Relaxed surfaces of Ti3Ge2Fe5 (R-3m)

Miller indices refer to the conventional cell with roughly a = 4.1 Å, c = 25.0 Å. A slab's termination, or an adsorbate's site, needn't be the most stable one. Unless it was free, the lattice is the bulk crystal's, which may come from another functional.

A (11-20) slab (30 Fe, 12 Ge and 18 Ti atoms), relaxed in r2SCAN:
60
Lattice="7.0465 0 0 2.3488 8.3513 0 0 0 24.8707" pbc="T T F"
Ge 4.728 1.709 7.263
Ti 2.355 3.221 7.308
Ti 7.04 5.13 7.308
Ge 4.667 6.642 7.263
Ti 0 0 7.364
Fe 7.023 2.592 7.436
Fe 4.698 4.176 7.43
Fe 2.372 5.759 7.436
Fe 2.443 0.741 7.476
Fe 6.953 7.61 7.476
Ti 3.523 0 9.419
Fe 5.892 0.809 9.374
Ge 1.179 1.676 9.37
Fe 3.511 2.52 9.376
Ti 5.871 3.274 9.364
Fe 1.174 4.176 9.353
Ti 3.525 5.077 9.364
Fe 5.885 5.831 9.376
Ge 8.216 6.676 9.37
Fe 3.504 7.543 9.374
Ti 0 0 11.414
Fe 2.342 0.826 11.432
Ge 4.701 1.673 11.418
Fe 7.049 2.519 11.421
Ti 2.352 3.275 11.412
Fe 4.698 4.176 11.423
Ti 7.044 5.077 11.412
Fe 2.346 5.832 11.421
Ge 4.694 6.679 11.418
Fe 7.053 7.525 11.432
Fe 5.866 0.826 13.439
Fe 1.174 4.176 13.448
Fe 3.53 7.525 13.439
Ti 3.523 0 13.457
Ge 1.178 1.673 13.452
Fe 3.526 2.519 13.45
Ti 5.875 3.275 13.458
Ti 3.52 5.077 13.458
Fe 5.87 5.832 13.45
Ge 8.217 6.679 13.452
Ti 0 0 15.452
Fe 2.368 0.809 15.497
Ge 4.702 1.676 15.501
Fe 7.034 2.52 15.495
Ti 2.348 3.274 15.507
Fe 4.698 4.176 15.518
Ti 7.048 5.077 15.507
Fe 2.361 5.831 15.495
Ge 4.693 6.676 15.501
Fe 7.027 7.543 15.497
Fe 5.966 0.741 17.395
Fe 3.5 2.592 17.435
Fe 1.174 4.176 17.44
Fe 5.896 5.759 17.435
Fe 3.429 7.61 17.395
Ti 3.523 0 17.507
Ge 1.205 1.709 17.607
Ti 5.878 3.221 17.563
Ti 3.517 5.13 17.563
Ge 8.191 6.642 17.607

A (0001) slab (10 Fe, 4 Ge and 6 Ti atoms), relaxed in r2SCAN with the first 9 atoms held:
20
Lattice="4.0683 0 0 -2.0341 3.5232 0 0 0 30.5815" pbc="T T F"
Ti 0 0 12.431
Fe 0 2.349 13.185
Ge 2.034 1.174 14.035
Fe 0 0 14.88
Ti 0 2.349 15.701
Fe 2.034 1.174 16.522
Ge 0 0 17.368
Fe 0 2.349 18.218
Ti 2.034 1.174 18.971
Ti 0 0 7.451
Fe 0 2.349 8.266
Ge 2.034 1.174 8.928
Fe 0 0 9.831
Ti 0 2.349 10.628
Fe 2.034 1.174 11.517
Fe 0 0 19.861
Ti 0 2.349 20.789
Fe 2.034 1.174 21.559
Ge 0 0 22.353
Fe 0 2.349 23.02

A (1 0 -1 10) slab (30 Fe, 12 Ge and 18 Ti atoms), relaxed in r2SCAN:
60
Lattice="4.0683 0 0 0 14.4107 0 0 0 25.0236" pbc="T T F"
Ti 0 2.966 7.293
Ge 0 5.798 7.346
Ge 0 11.517 7.329
Ti 0 8.7 7.412
Ti 0 14.316 7.427
Fe 2.034 1.465 7.504
Fe 2.034 4.413 7.508
Fe 2.034 7.173 7.503
Fe 2.034 10.2 7.542
Fe 2.034 12.829 7.555
Fe 0 1.443 9.392
Ti 2.034 2.845 9.448
Fe 0 4.314 9.435
Ti 2.034 5.811 9.399
Fe 0 7.228 9.449
Ge 2.034 8.657 9.439
Fe 0 10.081 9.437
Ge 2.034 14.401 9.447
Ti 2.034 11.531 9.498
Fe 0 12.98 9.466
Ti 0 8.686 11.433
Ti 0 0.007 11.49
Fe 2.034 1.43 11.498
Ge 0 2.867 11.472
Fe 2.034 4.316 11.479
Ti 0 5.717 11.541
Fe 2.034 7.208 11.491
Fe 2.034 10.073 11.525
Ge 0 11.534 11.507
Fe 2.034 12.992 11.5
Fe 0 1.442 13.525
Ti 2.034 2.865 13.534
Fe 0 4.29 13.523
Ge 2.034 5.748 13.517
Fe 0 7.209 13.499
Fe 0 10.074 13.532
Ti 2.034 11.565 13.482
Fe 0 12.966 13.544
Ge 2.034 0.004 13.551
Ti 2.034 8.596 13.59
Ti 0 5.751 15.526
Ti 0 0.026 15.575
Fe 2.034 1.428 15.631
Ge 0 2.881 15.577
Fe 2.034 4.302 15.558
Fe 2.034 7.201 15.586
Ge 0 8.625 15.584
Fe 2.034 10.054 15.574
Ti 0 11.471 15.624
Fe 2.034 12.968 15.589
Fe 0 1.407 17.519
Fe 0 4.453 17.468
Fe 0 7.082 17.482
Fe 0 10.109 17.521
Fe 0 12.869 17.516
Ti 2.034 2.966 17.597
Ti 2.034 8.582 17.611
Ge 2.034 5.765 17.695
Ge 2.034 11.484 17.677
Ti 2.034 14.316 17.731

A (10-17) slab (50 Fe, 20 Ge and 30 Ti atoms), relaxed in r2SCAN:
100
Lattice="4.0683 0 0 0 23.4373 0 0 0 27.2541" pbc="T T F"
Fe 0 9.047 7.606
Ti 2.034 10.499 7.582
Ti 0 22.236 7.638
Fe 2.034 0.135 8.023
Ge 0 1.516 7.979
Fe 0 11.854 8.024
Ge 2.034 13.249 8.077
Fe 2.034 2.784 8.429
Fe 0 14.553 8.471
Ti 0 4.256 8.571
Ti 2.034 16.084 8.645
Fe 2.034 5.771 8.927
Fe 0 17.558 9.012
Ge 2.034 18.887 9.01
Ge 0 7.122 9.087
Fe 2.034 8.574 9.269
Fe 0 20.196 9.359
Ti 0 9.966 9.638
Ti 2.034 21.569 9.582
Fe 0 23.065 9.821
Fe 2.034 11.419 9.885
Ti 2.034 1.116 10.085
Ti 0 12.896 10.12
Fe 0 2.522 10.35
Fe 2.034 14.27 10.404
Ge 2.034 3.933 10.569
Ge 0 15.682 10.619
Fe 0 5.346 10.797
Fe 2.034 17.078 10.864
Ti 2.034 6.782 11.077
Ti 0 18.486 11.156
Fe 0 8.181 11.363
Fe 2.034 19.889 11.385
Ge 2.034 9.615 11.603
Ge 0 21.308 11.589
Fe 2.034 22.728 11.834
Fe 0 11.046 11.898
Ti 0 0.664 12.164
Ti 2.034 12.408 12.212
Fe 2.034 2.146 12.357
Fe 0 13.884 12.418
Ti 0 3.613 12.542
Ti 2.034 15.351 12.599
Fe 2.034 4.978 12.841
Fe 0 16.701 12.918
Ge 0 6.409 13.092
Ge 2.034 18.143 13.147
Fe 2.034 7.842 13.346
Fe 0 19.566 13.392
Ti 0 9.247 13.627
Ti 2.034 20.966 13.627
Fe 2.034 10.652 13.908
Fe 0 22.365 13.862
Ge 2.034 0.351 14.107
Ge 0 12.085 14.162
Fe 0 1.793 14.336
Fe 2.034 13.516 14.413
Ti 2.034 3.143 14.655
Ti 0 14.881 14.712
Fe 0 4.61 14.837
Fe 2.034 16.348 14.898
Ti 2.034 6.086 15.042
Ti 0 17.83 15.09
Fe 0 7.448 15.357
Fe 2.034 19.203 15.42
Ge 2.034 8.879 15.651
Ge 0 20.623 15.665
Fe 0 10.313 15.891
Fe 2.034 22.043 15.869
Ti 0 0.008 16.098
Ti 2.034 11.712 16.177
Fe 2.034 1.416 16.39
Fe 0 13.148 16.457
Ge 0 2.812 16.635
Ge 2.034 14.561 16.685
Fe 2.034 4.224 16.85
Fe 0 15.972 16.904
Ti 0 5.598 17.134
Ti 2.034 17.378 17.169
Fe 2.034 7.075 17.37
Fe 0 18.866 17.433
Ti 0 8.528 17.616
Ti 2.034 20.362 17.672
Fe 0 21.735 17.895
Fe 2.034 9.92 17.985
Fe 0 0.937 18.242
Ge 0 11.372 18.167
Ge 2.034 23.044 18.244
Fe 2.034 12.723 18.327
Ti 2.034 2.41 18.609
Ti 0 14.238 18.684
Fe 0 3.941 18.784
Fe 2.034 15.71 18.825
Ge 2.034 5.245 19.177
Fe 0 6.64 19.23
Fe 2.034 18.359 19.231
Ge 0 16.978 19.275
Fe 0 9.447 19.648
Ti 0 19.695 19.616
Ti 2.034 7.995 19.672

A (10-14) slab (20 Fe, 8 Ge and 12 Ti atoms), relaxed in r2SCAN with the first 16 atoms held:
40
Lattice="4.0683 0 0 0 9.5819 0 0 0 26.4034" pbc="T T F"
Ti 0 4.429 11
Fe 0 9.146 11.042
Ge 2.034 0.877 11.651
Fe 2.034 5.661 11.655
Fe 0 2.193 12.258
Ge 0 6.978 12.261
Ti 2.034 3.426 12.912
Fe 2.034 8.29 12.87
Ti 0 0 13.492
Fe 0 4.791 13.492
Fe 2.034 1.291 14.113
Ti 2.034 6.156 14.071
Ge 0 2.604 14.722
Fe 0 7.388 14.725
Fe 2.034 3.921 15.328
Ge 2.034 8.705 15.332
Ti 0 6.059 7.512
Fe 0 1.423 7.596
Ti 2.034 2.772 7.892
Fe 2.034 7.449 8.137
Ge 0 8.738 8.541
Fe 0 3.925 8.635
Fe 2.034 0.455 9.119
Ge 2.034 5.231 9.127
Ti 0 1.702 9.808
Fe 0 6.545 9.774
Fe 2.034 3.073 10.399
Ti 2.034 7.864 10.429
Fe 0 0.417 15.912
Ti 0 5.143 15.998
Ti 2.034 1.744 16.548
Fe 2.034 6.531 16.587
Fe 0 3.01 17.223
Ti 0 7.889 17.193
Fe 2.034 9.132 17.769
Ge 2.034 4.257 17.863
Fe 0 5.642 18.25
Ge 0 0.747 18.409
Fe 2.034 1.916 18.767
Ti 2.034 6.9 18.923

A (01-15) slab (20 Fe, 8 Ge and 12 Ti atoms), relaxed in r2SCAN with the first 20 atoms held:
40
Lattice="4.0683 0 0 2.0341 10.2091 0 0 0 24.8359" pbc="T T F"
Ti 4.068 4.103 10.232
Ti 4.068 0.077 10.273
Ge 2.034 2.115 10.27
Ti 2.034 6.26 10.313
Ge 4.068 8.247 10.275
Fe 2.034 0.073 11.706
Fe 4.068 2.135 11.72
Fe 2.034 4.168 11.714
Fe 4.068 6.201 11.707
Fe 2.034 8.263 11.722
Ti 2.034 2.076 13.114
Ge 4.068 0.089 13.152
Ti 4.068 4.233 13.195
Ge 2.034 6.221 13.157
Ti 4.068 8.259 13.155
Fe 2.034 0.109 14.602
Fe 4.068 2.141 14.596
Fe 2.034 4.174 14.589
Fe 4.068 6.236 14.604
Fe 2.034 8.255 14.588
Ge 4.068 0.116 7.333
Ti 2.034 2.077 7.343
Ge 4.068 4.08 7.325
Ti 2.034 5.955 7.349
Ti 4.068 8.419 7.405
Fe 4.068 6.206 8.739
Fe 2.034 8.209 8.725
Fe 2.034 0.093 8.801
Fe 4.068 2.091 8.793
Fe 2.034 4.154 8.797
Ti 4.068 0.044 16.068
Ti 2.034 2.211 16.139
Ge 4.068 4.16 16.065
Ti 2.034 6.242 16.064
Ge 4.068 8.262 16.077
Fe 2.034 0.15 17.335
Fe 4.068 6.182 17.324
Fe 4.068 2.05 17.365
Fe 2.034 4.301 17.364
Fe 2.034 8.238 17.355

A (11-23) slab (30 Fe, 12 Ge and 18 Ti atoms), relaxed in r2SCAN with the first 22 atoms held:
60
Lattice="7.0465 0 0 -1.1744 8.5955 0 0 0 26.3569" pbc="T T F"
Fe 5.872 4.225 11.102
Ge 1.174 5.051 11.303
Fe 3.523 5.872 11.503
Ti 5.872 6.67 11.697
Fe 1.174 7.468 11.891
Ge 3.523 8.289 12.091
Fe 0 0.52 12.293
Ti 2.349 1.252 12.471
Fe 4.698 2.131 12.685
Ti 0 3.011 12.9
Fe 2.349 3.743 13.078
Ge 4.698 4.569 13.279
Fe 0 5.391 13.479
Ti 2.349 6.189 13.673
Fe 4.698 6.986 13.868
Ge 0 7.808 14.068
Fe 3.523 0.038 14.269
Ti 5.872 0.77 14.447
Fe 1.174 1.65 14.662
Ti 3.523 2.53 14.876
Fe 5.872 3.262 15.054
Ge 1.174 4.088 15.255
Ge 1.209 6.071 7.489
Fe 3.386 6.936 7.761
Ti 5.865 7.655 7.842
Ge 4.702 0.717 8.053
Fe 1.225 8.39 8.067
Ti 2.324 2.224 8.443
Fe -0.036 1.521 8.454
Fe 4.706 3.033 8.82
Ti -0.029 3.98 8.877
Fe 2.317 4.703 9.088
Ge 4.654 5.481 9.248
Fe -0.039 6.368 9.538
Ti 2.362 7.167 9.774
Fe 4.721 7.925 9.914
Ge 1.174 0.205 10.126
Fe 3.496 1.025 10.316
Ti 5.858 1.733 10.483
Fe 1.171 2.633 10.667
Ti 3.519 3.49 10.89
Fe 3.499 4.907 15.49
Ti 5.887 5.712 15.647
Fe 1.199 6.489 15.86
Ge 3.527 7.324 16.061
Fe 5.862 8.141 16.241
Ti 2.338 0.292 16.422
Fe 4.697 1.173 16.654
Ti 0.016 2.065 16.858
Fe 2.386 2.76 17.054
Ge 4.694 3.621 17.268
Fe -0.051 4.499 17.387
Ti 2.338 5.221 17.651
Fe 4.795 6.019 17.706
Ge 0.047 6.811 18.138
Fe 2.321 7.808 18.144
Ti 4.714 8.351 18.413
Fe 1.197 0.64 18.46
Ti 3.583 1.563 18.768
Fe 6.026 2.131 18.802

A (11-26) slab (60 Fe, 24 Ge and 36 Ti atoms), relaxed in r2SCAN with the first 44 atoms held:
120
Lattice="9.5819 0 0 -3.4546 13.6629 0 0 0 25.6754" pbc="T T F"
Ge 1.796 2.877 11.007
Fe 6.593 2.878 11.011
Ge 0.069 9.708 11.007
Fe 4.866 9.71 11.011
Ti 7.826 0.767 11.341
Ti 6.099 7.599 11.341
Fe 3.108 0.786 11.378
Fe 1.381 7.617 11.378
Ti 2.673 5.521 11.737
Fe 7.464 5.521 11.737
Ti 0.945 12.353 11.737
Fe 5.736 12.353 11.737
Ti -0.753 3.444 12.134
Fe 3.964 3.425 12.097
Ti -2.481 10.275 12.134
Fe 2.237 10.257 12.097
Fe 0.479 1.333 12.464
Ge 5.276 1.334 12.467
Fe -1.248 8.164 12.464
Ge 3.549 8.166 12.467
Ge 0.069 6.074 12.836
Fe 4.866 6.076 12.839
Ge -1.659 12.906 12.836
Fe 3.139 12.907 12.839
Fe 1.381 3.983 13.206
Ti 6.099 3.965 13.169
Fe -0.346 10.815 13.206
Ti 4.371 10.796 13.169
Ti 2.673 1.887 13.566
Fe 7.464 1.887 13.566
Ti 0.945 8.719 13.566
Fe 5.736 8.719 13.566
Fe 2.237 6.622 13.925
Fe 0.509 13.454 13.925
Ti 7.101 6.641 13.962
Ti 5.374 13.472 13.962
Ge 3.549 4.532 14.296
Fe 8.334 4.53 14.292
Ge 1.822 11.363 14.296
Fe 6.606 11.361 14.292
Ge 0.069 2.44 14.665
Fe 4.866 2.442 14.668
Ge -1.659 9.272 14.665
Fe 3.139 9.273 14.668
Ge 3.52 3.285 7.447
Fe 6.537 10.367 7.605
Ti -1.861 8.168 7.715
Fe 1.85 9.996 7.742
Ti -0.016 1.156 7.781
Fe 4.772 1.354 7.935
Ti 4.474 5.881 8.146
Ti 2.715 12.844 8.114
Fe -2.163 12.851 8.25
Fe -0.37 6.142 8.323
Fe 3.834 10.693 8.448
Ti -0.733 10.771 8.411
Fe 5.56 3.837 8.534
Ti 1.019 4.065 8.463
Ge 6.978 1.814 8.748
Fe 0.36 8.658 8.734
Fe 2.146 1.809 8.761
Ge 5.234 8.624 8.772
Ge 0.07 13.379 9.102
Fe 6.561 6.545 9.151
Ge 1.806 6.589 9.152
Fe 4.855 13.422 9.158
Ti 7.828 4.395 9.357
Fe 1.434 11.266 9.5
Ti 6.089 11.278 9.52
Fe 3.093 4.467 9.562
Fe -0.375 2.328 9.841
Ti 4.384 2.321 9.949
Ti 2.702 9.118 9.857
Fe -2.129 9.169 9.873
Fe 3.965 7.027 10.224
Fe 5.704 0.201 10.253
Ti 0.987 0.254 10.309
Ti -0.778 7.067 10.294
Fe 0.488 4.952 10.612
Fe -1.211 11.792 10.623
Ge 5.31 4.963 10.663
Ge 3.569 11.797 10.65
Ti 6.095 0.315 15.02
Fe -0.37 7.19 15.044
Ti 4.385 7.166 15.014
Fe 1.382 0.377 15.065
Ti 0.932 5.082 15.393
Fe 5.713 5.093 15.422
Ti -0.757 11.909 15.378
Fe 4.021 11.921 15.424
Fe 0.505 9.788 15.732
Fe 2.227 2.954 15.759
Ti 7.079 3.006 15.776
Ti 5.387 9.813 15.808
Fe 8.373 0.857 16.124
Ge 1.838 7.687 16.076
Fe 6.578 7.677 16.121
Ge 3.579 0.872 16.206
Fe 3.185 5.627 16.533
Fe 1.468 12.452 16.548
Ge 6.232 12.473 16.534
Ge 7.964 5.628 16.581
Fe -2.02 10.457 16.815
Fe -0.324 3.494 16.874
Ti 4.376 3.487 16.932
Ti 2.637 10.328 16.909
Fe 5.808 1.386 17.104
Fe 3.966 8.258 17.086
Ti 0.983 1.387 17.224
Ti -0.834 8.324 17.209
Fe 0.637 6.183 17.427
Fe -1.112 12.827 17.394
Ti 5.394 6.194 17.57
Ti 3.718 12.974 17.606
Fe 6.573 4.002 17.734
Fe 4.94 10.723 17.735
Ge 1.775 4.136 17.815
Fe 1.234 8.755 18.048
Ge 0.142 10.864 17.974
Ge 7.84 1.998 18.203
